Relaxed point defects in Sc2S4HLi (Pm)

Each is one defect in a periodic cell, named by the atoms that it adds and removes. Nearby atoms may have rearranged, and its site needn't be the most stable one. Unless it was free, the lattice is the bulk crystal's, which may come from another functional.

H in place of one Sc atom (H7Li6S24Sc11, charge -1, atomic moments summing to 0.7 μB), loosely relaxed in r2SCAN:
48
Lattice="6.446 -3.7489 6.354 -6.5397 -7.4979 0.0663 6.6334 -3.7489 -6.4867" pbc="T T T"
Sc 0.094 -11.193 -6.317
S 5.517 -5.611 -4.976
S 2.268 -11.263 -4.863
S 2.272 -7.463 -4.791
H 1.929 -12.07 -3.84
H 1.878 -6.651 -3.789
H 2.51 -3.681 -3.606
Li 5.513 -5.657 -2.607
Li -0.963 -9.408 -2.531
Li 5.508 -9.388 -2.484
S 10.856 -7.493 -1.478
S 4.345 -11.236 -1.381
S -2.111 -7.586 -1.411
S 4.351 -7.515 -1.384
S 4.352 -3.771 -1.425
S 7.583 -9.329 -1.294
S 1.048 -5.636 -1.262
S 7.58 -5.638 -1.28
S 1.055 -1.86 -1.338
S 1.099 -9.441 -1.198
Sc 9.836 -9.473 -0.051
Sc 3.32 -13.132 -0.003
Sc 3.334 -9.39 0.05
Sc -3.259 -9.241 0.014
Sc 3.286 -5.614 -0.026
Sc -0.107 -3.682 0.038
Sc 6.548 -11.283 0.102
Sc -0.115 -7.57 0.058
Sc 6.438 -7.503 0.134
Sc 6.418 -3.765 0.108
S 8.747 -7.501 1.418
H -2.26 -5.627 1.363
S 2.184 -3.726 1.408
S 5.374 -13.144 1.465
S 2.193 -11.258 1.507
S -1.179 -9.367 1.514
S 5.395 -9.381 1.513
S 2.181 -7.486 1.473
S 5.347 -5.618 1.48
S -0.939 -5.616 1.656
H 2.407 -3.741 2.738
H 2.48 -11.317 2.826
H 2.46 -7.489 2.793
Li 5.366 -5.602 3.842
Li -1.163 -9.351 3.89
Li 5.266 -9.364 3.906
S 4.273 -7.435 5.001
S 0.858 -9.339 5.142

One H vacancy (H11Li12S48Sc24, charge -1), relaxed in r2SCAN:
95
Lattice="6.5397 11.2469 -0.0663 -6.5397 11.2469 0.0663 6.3522 0 12.7743" pbc="T T T"
Sc 3.264 5.605 -0.011
Sc 3.296 9.383 -0.016
Sc 3.296 13.106 -0.016
Sc 3.264 16.884 -0.014
Sc -3.346 9.475 0.13
Sc 6.57 11.245 0.11
Sc -3.346 13.014 0.131
Sc -0.128 3.75 0.152
Sc -0.148 7.51 0.161
Sc -0.133 11.245 0.165
Sc -0.148 14.978 0.161
Sc -0.128 18.738 0.152
S 2.151 3.748 1.478
S -1.211 5.625 1.535
S 2.169 7.501 1.464
S -1.191 9.373 1.538
S 5.356 9.37 1.454
S 2.179 11.245 1.472
S -1.191 13.115 1.539
S 5.356 13.118 1.455
S 2.169 14.989 1.463
S -1.21 16.864 1.536
S 2.153 18.74 1.477
S -4.367 11.245 1.558
H 2.368 3.737 2.808
H 2.445 7.499 2.784
H 2.464 11.244 2.788
H 2.447 14.991 2.783
H 2.375 18.747 2.807
Li 5.443 9.378 3.807
Li 5.441 13.118 3.807
Li -1.117 5.625 3.886
Li -1.143 9.392 3.883
Li -1.134 13.103 3.885
Li -1.116 16.869 3.887
S 4.229 3.749 5.007
S 4.233 7.501 5.002
S 4.235 11.248 5.003
S 4.232 14.994 5.003
S 4.227 18.745 5.006
S -2.306 11.247 5.092
S 0.932 5.623 5.218
S 0.926 9.374 5.217
S 7.47 9.369 5.17
S 0.928 13.12 5.219
S 7.469 13.126 5.169
S 0.932 16.872 5.22
Sc 3.177 1.87 6.424
Sc 3.177 5.625 6.422
Sc 3.174 9.374 6.419
Sc 3.175 13.121 6.421
Sc 3.177 16.871 6.424
Sc 3.177 20.626 6.426
Sc 6.314 7.502 6.538
Sc 6.317 11.248 6.539
Sc 6.315 14.994 6.537
Sc -0.224 7.499 6.597
Sc -0.231 11.247 6.604
Sc -0.224 14.996 6.599
S 2.076 3.751 7.913
S 5.236 5.623 7.903
S 2.075 7.498 7.91
S 5.23 9.373 7.906
S 2.076 11.247 7.911
S 8.615 11.248 7.855
S 5.232 13.123 7.906
S 2.076 14.997 7.911
S 5.237 16.872 7.903
S 2.076 18.744 7.914
S -1.298 9.367 7.969
S -1.299 13.127 7.968
H 2.358 7.51 9.23
H 8.9 7.483 9.168
H 2.378 11.243 9.228
H 8.911 11.25 9.171
H 2.36 14.984 9.231
H 8.9 15.011 9.167
Li 5.315 1.875 10.257
Li 5.312 5.647 10.266
Li 5.313 9.367 10.272
Li 5.313 13.123 10.273
Li 5.311 16.842 10.267
Li 5.315 20.614 10.258
S 10.694 11.245 11.343
S 4.125 3.754 11.405
S 4.115 7.511 11.432
S 4.143 11.245 11.405
S 4.115 14.978 11.433
S 4.125 18.734 11.407
S 7.377 5.635 11.554
S 0.831 9.32 11.574
S 7.383 9.371 11.559
S 7.383 13.118 11.559
S 0.832 13.168 11.574
S 7.376 16.854 11.553

One Li vacancy (H12Li11S48Sc24, charge -1), relaxed in r2SCAN:
95
Lattice="6.5397 11.2469 -0.0663 -6.5397 11.2469 0.0663 6.3522 0 12.7743" pbc="T T T"
Sc 3.275 9.371 -0.018
Sc 3.275 13.117 -0.014
Sc 3.276 16.863 -0.018
Sc -3.258 9.373 0.053
Sc 6.425 11.249 0.097
Sc -3.234 13.119 0.073
Sc -3.258 16.863 0.054
Sc -0.114 3.737 0.163
Sc -0.122 7.502 0.16
Sc -0.136 11.272 0.19
Sc -0.139 14.961 0.191
Sc -0.122 18.733 0.16
S 2.184 3.747 1.479
S -1.198 5.618 1.525
S 2.176 7.496 1.472
S -1.204 9.359 1.527
S 5.341 9.369 1.459
S -4.354 11.241 1.544
S 2.182 11.239 1.472
S -1.207 13.113 1.521
S 5.339 13.117 1.465
S 2.181 14.996 1.472
S -1.204 16.877 1.527
S 2.177 18.739 1.471
H 2.518 3.72 2.79
H 2.458 7.494 2.791
H 2.45 11.264 2.794
H 2.45 14.971 2.793
H 2.458 18.74 2.79
H -4.016 11.255 2.854
Li 5.435 9.364 3.818
Li 5.417 13.117 3.819
Li -1.105 5.623 3.884
Li -1.122 9.403 3.885
Li -1.122 16.825 3.885
S 4.208 3.774 4.987
S 4.236 7.496 4.983
S 4.238 11.236 4.982
S 4.238 14.998 4.983
S 4.236 18.738 4.983
S 7.476 9.365 5.14
S -2.333 11.212 5.053
S 7.463 13.117 5.122
S 0.936 5.623 5.207
S 0.948 9.352 5.175
S 0.988 13.117 5.2
S 0.948 16.882 5.177
Sc 3.211 1.87 6.333
Sc 3.198 5.603 6.406
Sc 3.177 9.37 6.4
Sc 3.17 13.117 6.409
Sc 3.177 16.864 6.401
Sc 3.197 20.632 6.406
Sc 6.32 7.485 6.51
Sc 6.324 11.246 6.513
Sc -0.22 11.275 6.498
Sc -0.219 14.959 6.5
Sc 6.324 14.989 6.513
Sc -0.219 7.503 6.577
S 8.622 11.26 7.812
S 2.083 3.728 7.878
S 5.27 5.607 7.874
S 2.08 7.494 7.891
S -1.271 9.381 7.939
S 5.243 9.368 7.883
S 2.073 11.239 7.883
S -1.289 13.117 7.915
S 5.257 13.117 7.894
S 2.073 14.995 7.884
S 5.243 16.868 7.882
S 2.08 18.741 7.891
H 8.885 7.463 9.145
H 8.881 11.26 9.136
H 8.88 14.974 9.136
H 2.346 7.525 9.211
H 2.365 11.204 9.199
H 2.365 15.028 9.2
Li 5.346 1.869 10.212
Li 5.343 5.617 10.227
Li 5.343 9.372 10.237
Li 5.341 13.118 10.244
Li 5.343 16.864 10.236
Li 5.342 20.617 10.227
S 10.69 11.245 11.341
S 4.152 3.742 11.407
S 4.145 7.492 11.404
S 4.145 11.238 11.407
S 4.143 15 11.404
S 4.144 18.742 11.405
S 7.386 5.619 11.561
S 0.846 9.367 11.626
S 7.387 9.373 11.561
S 0.844 13.116 11.626
S 7.395 13.117 11.555
S 7.387 16.859 11.562
